Relaxed structures from a DFT study of the reaction Al* + HfCl4(g) → [1 Hf in Al's place, with 1 Cl adsorbed]* + AlCl3(g) at a top Al atom (originally bonded to 3 O) on bare α-Al2O3(0001)

They can include metastable forms and reference structures, such as a clean host or a free molecule. Learned potentials proposed many of the starting structures, and made any amorphous part.

A slab (Al55ClHfO84), relaxed in r2SCAN+rVV10 with the first 35 atoms held:
141
Lattice="12.5758 0 0 -6.2879 10.891 0 0 0 27.5" pbc="T T F"
Al 0.001 0 6
Al 8.085 1.556 6
Al 3.594 3.112 6
Al -0.897 4.668 6
Al 7.187 6.224 6
Al 2.696 7.78 6
Al -1.796 9.335 6
O 11.002 0.59 6.137
O 1.299 1.069 6.137
O 3.871 1.453 6.137
O 6.511 2.146 6.137
O 9.383 2.625 6.137
O -0.621 3.009 6.137
O 2.019 3.702 6.137
O 4.892 4.181 6.137
O 7.464 4.565 6.137
O -2.472 5.258 6.137
O 0.401 5.737 6.137
O 2.972 6.121 6.137
O 5.612 6.814 6.137
O -4.091 7.293 6.137
O -1.519 7.677 6.137
O 1.121 8.369 6.137
O 3.994 8.848 6.137
O 6.565 9.233 6.137
O -3.37 9.925 6.137
O -0.498 10.404 6.137
O 2.074 10.789 6.137
Al 5.391 1.038 7.002
Al 0.899 2.594 7.002
Al 8.984 4.149 7.002
Al 4.492 5.705 7.002
Al 0.001 7.261 7.002
Al -4.491 8.817 7.002
Al 3.594 10.373 7.002
Al 2.696 0.519 7.283
Al 10.78 2.076 7.284
Al 6.29 3.63 7.283
Al 1.798 5.187 7.283
Al -2.695 6.741 7.284
Al 5.39 8.298 7.283
Al 0.899 9.854 7.283
O 4.277 0.063 8.281
O 6.793 0.561 8.281
O 9.595 0.93 8.277
O -0.214 1.618 8.282
O 2.3 2.117 8.281
O 5.102 2.49 8.282
O 7.869 3.176 8.281
O 10.384 3.671 8.281
O 0.611 4.046 8.281
O 3.378 4.73 8.281
O 5.89 5.229 8.277
O 8.698 5.601 8.281
O -1.11 6.289 8.277
O 1.403 6.785 8.281
O 4.204 7.157 8.281
O 6.971 7.841 8.281
O -3.089 8.341 8.282
O -0.286 8.714 8.282
O 2.481 9.397 8.281
O 4.996 9.895 8.282
O -4.778 10.268 8.281
Al 0.001 -0.001 9.175
Al 8.091 1.559 9.165
Al 3.593 3.112 9.175
Al -0.902 4.671 9.165
Al 7.187 6.218 9.165
Al 2.696 7.779 9.178
Al -1.795 9.336 9.175
Al 5.392 1.037 9.583
Al 0.899 2.594 9.583
Al 8.984 4.15 9.619
Al 4.489 5.708 9.583
Al 0.005 7.263 9.583
Al -4.491 8.816 9.583
Al 3.593 10.368 9.583
O 8.376 0.101 10.479
O 11.171 0.476 10.479
O 1.113 0.976 10.478
O 3.883 1.661 10.478
O 6.688 2.037 10.472
O 9.199 2.515 10.468
O -0.615 3.217 10.472
O 2.194 3.59 10.478
O 4.709 4.091 10.479
O 7.461 4.781 10.468
O -2.284 5.153 10.468
O 0.217 5.647 10.479
O 2.981 6.329 10.477
O 5.782 6.7 10.479
O 8.303 7.194 10.472
O -1.505 7.88 10.479
O 1.296 8.258 10.478
O 3.81 8.752 10.478
O 6.575 9.44 10.478
O -3.196 9.811 10.478
O -0.681 10.309 10.478
Al 2.696 0.519 11.476
Al 10.774 2.076 11.454
Al 6.293 3.636 11.454
Al 1.799 5.189 11.477
Al -2.692 6.737 11.454
Al 5.388 8.299 11.476
Al 0.9 9.852 11.477
Al 8.09 1.557 11.734
Al -0.9 4.672 11.734
Al 7.185 6.219 11.734
Al 0 0.001 11.758
Al 3.595 3.113 11.757
Al 2.696 7.78 11.761
Al -1.796 9.335 11.758
O 6.968 0.453 12.614
O 9.599 1.16 12.64
O -0.404 1.529 12.616
O 2.472 2.006 12.622
O 5.12 2.699 12.616
O 7.678 3.071 12.624
O -2.005 3.558 12.624
O 0.617 4.252 12.614
O 3.201 4.639 12.623
O 6.087 5.111 12.64
O 8.702 5.819 12.624
O -1.311 6.177 12.64
O 1.57 6.673 12.623
O 4.218 7.358 12.623
O 6.79 7.743 12.614
O -2.916 8.221 12.616
O -0.276 8.913 12.622
O 2.3 9.308 12.623
O 5.163 9.787 12.622
O -4.767 10.473 12.622
O -2.193 10.861 12.622
Al 5.393 1.04 12.769
Al 0.897 2.595 12.769
Al 4.504 5.702 12.777
Al -0.008 7.253 12.775
Al -4.49 8.814 12.768
Al 3.591 10.385 12.776
Hf 8.984 4.149 13.524
Cl 8.984 4.151 15.905
